Relaxed structures: P21/c MoO2(010) on P4/mmm MnPt(101)

1 cell of MoO2(010) on 1 of MnPt(101), with [101] along [1-1-1]; the film is strained by +0.3% and −3.5% in the plane and +1.7% along its normal. The learned potential PET-MAD placed the film on the substrate, for up to three pairs of terminations. DFT then relaxed up to 6 Å on each side of the interface, with the rest of the substrate held and the rest of the film rigid, and the same atoms of each slab alone.

The interface (12 Mn, 10 Mo, 20 O and 12 Pt atoms), relaxed in r2SCAN+rVV10:
54
Lattice="5.4112 0 0 2.4604 4.8195 0 0 0 38.4" pbc="T T F"
Mn 0.495 0.303 6.846
Pt 3.2 0.303 6.846
Pt 1.725 2.713 6.846
Mn 4.431 2.713 6.846
Mn 1.97 1.206 9.081
Pt 4.676 1.206 9.081
Pt 3.2 3.616 9.081
Mn 5.906 3.616 9.081
Mn 3.445 2.11 11.315
Pt 6.151 2.11 11.315
Pt 4.676 4.519 11.315
Mn 7.381 4.519 11.315
Pt 3.69 0.6 13.531
Mn 4.913 3.012 13.542
Mn 0.978 0.591 13.557
Pt 2.209 3.007 13.553
Mn 2.455 1.488 15.766
Pt 5.133 1.495 15.777
Pt 3.681 3.886 15.799
Mn 6.373 3.928 15.769
Pt 1.294 2.519 17.864
Mn 5.403 0.024 17.966
Pt 5.063 4.762 17.988
Mn 3.94 2.348 18.276
O 5.258 1.12 19.57
O 2.669 0.932 19.825
Mo 6.595 4.505 20.475
Mo 3.588 4.681 20.619
O 5.036 3.47 21.376
O 2.437 3.326 21.484
O 3.915 0.884 22.029
O 1.117 1.101 22.074
Mo 5.039 2.224 22.943
Mo 2.64 2.079 23.015
O 6.558 3.186 23.929
O 3.778 3.34 24.02
O 5.255 0.948 24.422
O 2.623 0.779 24.502
Mo 6.566 4.498 25.403
Mo 3.58 4.651 25.471
O 2.425 3.45 26.533
O 5.061 3.591 26.453
O 3.903 1.021 26.852
O 1.115 1.17 26.952
Mo 5.053 2.243 27.85
Mo 2.628 2.12 27.914
O 6.558 3.172 28.961
O 3.78 3.311 29.025
O 5.252 0.965 29.436
O 2.622 0.855 29.483
Mo 6.5 4.493 30.281
Mo 3.626 4.597 30.352
O 5.074 4.116 31.511
O 2.33 4.44 31.73

The strained slab of P21/c MoO2(010) alone (10 Mo and 20 O atoms), relaxed in r2SCAN+rVV10:
30
Lattice="5.4112 0 0 2.4604 4.8195 0 0 0 25.6" pbc="T T F"
O 2.728 0.232 6.647
O 5.477 0.217 6.643
Mo 6.56 4.647 7.935
Mo 3.843 4.743 7.996
O 5.177 3.405 8.594
O 2.562 3.418 8.668
O 4.013 1.058 9.29
O 1.291 1.227 9.343
Mo 5.177 2.334 10.33
Mo 2.774 2.242 10.379
O 6.697 3.344 11.24
O 3.92 3.498 11.349
O 5.392 1.074 11.744
O 2.763 0.926 11.82
Mo 6.703 4.646 12.761
Mo 3.717 4.798 12.829
O 5.198 3.739 13.811
O 2.562 3.598 13.891
O 4.04 1.169 14.21
O 1.252 1.318 14.31
Mo 5.19 2.391 15.208
Mo 2.765 2.268 15.272
O 6.695 3.32 16.319
O 3.917 3.458 16.383
O 2.759 1.003 16.841
O 5.389 1.113 16.794
Mo 6.637 4.641 17.639
Mo 3.763 4.745 17.71
O 5.211 4.264 18.869
O 2.467 4.588 19.088
